Relaxed structures from a DFT study of the aqueous oxidation of the Si-Si bond of Si(SiH3)F2-SiH3 (a cluster model of silicon) by H2O2 with H3O⁺; 3 further explicit waters, its parts already together, multistep oxidation

They can include metastable forms and fragments. Learned potentials proposed many of the starting structures.

The reactants' complex (2 F, 17 H, 6 O and 3 Si atoms, charge +1, singlet), relaxed in B3LYP-D4 in a continuum of water:
28
pbc="F F F"
F -0.305 -2.433 -0.1
Si 1.028 -1.985 -0.943
F 1.935 -3.344 -0.832
Si 2.173 -0.326 0.278
Si 0.458 -1.723 -3.213
O -1.889 0.141 -0.812
O -0.562 0.381 -1.289
O -0.344 2.36 2.265
O 0.073 2.841 -0.404
O -1.962 0.463 1.815
O -1.07 -1.812 2.588
H 2.386 0.863 -0.582
H 1.374 0.051 1.468
H 3.491 -0.857 0.714
H -1.016 -1.682 -3.368
H 1.066 -0.474 -3.732
H 0.996 -2.876 -3.984
H -2.461 0.61 -1.448
H -0.351 1.301 -0.958
H -0.1 2.618 1.342
H 0.477 2.031 2.665
H -1.287 1.222 2.044
H 0.978 3.066 -0.678
H -0.485 3.553 -0.756
H -1.588 -0.43 2.163
H -1.989 0.39 0.815
H -0.299 -1.737 3.173
H -0.728 -2.211 1.767

The products' complex (2 F, 17 H, 6 O and 3 Si atoms, charge +1, singlet), relaxed in B3LYP-D4 in a continuum of water:
28
pbc="F F F"
F -2.634 -2.004 -1.621
Si -1.932 -0.859 -0.712
F -2.05 -1.506 0.768
Si -3.115 1.139 -0.932
Si 0.993 -1.378 -1.864
O -0.74 1.212 1.076
O -0.381 -0.82 -1.128
O 1.029 -0.286 2.173
O 0.382 -2.768 1.861
O 2.891 0.543 0.632
O 1.153 2.337 -0.561
H -4.195 0.934 -1.931
H -3.717 1.509 0.37
H -2.198 2.197 -1.413
H 1.759 -0.208 -2.344
H 0.613 -2.244 -3.005
H 1.783 -2.152 -0.883
H -1.149 1.86 1.671
H 1.008 2.197 -1.511
H 0.256 0.278 1.803
H 0.809 -1.273 2.022
H 1.84 -0.021 1.596
H -0.52 -2.737 1.498
H 0.912 -3.211 1.179
H 3.613 1.001 1.091
H 2.388 1.246 0.155
H -0.143 1.728 0.481
H 1.344 3.284 -0.471

An intermediate (2 F, 17 H, 6 O and 3 Si atoms, charge +1, singlet), relaxed in B3LYP-D4 in a continuum of water:
28
pbc="F F F"
F 2.427 2.161 -0.91
Si 1.258 1.351 0.067
F 0.158 1.456 -1.202
Si 2.675 -0.539 0.154
Si 1.141 3.13 1.603
O -0.007 0.332 1.018
O -1.235 1.057 1.294
O -0.333 -2.664 -1.668
O -1.505 -0.359 -2.173
O -0.735 -2.014 0.827
O -3.127 -0.16 -0.295
H 2.21 -1.664 1.007
H 2.859 -1.061 -1.229
H 4.008 -0.106 0.654
H 2.497 3.711 1.8
H 0.27 4.222 1.081
H 0.624 2.73 2.939
H -0.212 -2.555 1.445
H -1.304 0.986 2.264
H -0.765 -3.467 -2.003
H -0.831 0.324 -1.926
H 0.601 -2.731 -1.931
H -2.248 -0.294 -1.412
H -1.054 -1.254 -2.075
H -0.553 -2.352 -0.11
H -0.394 -0.986 0.894
H -2.563 0.3 0.374
H -3.86 0.447 -0.488
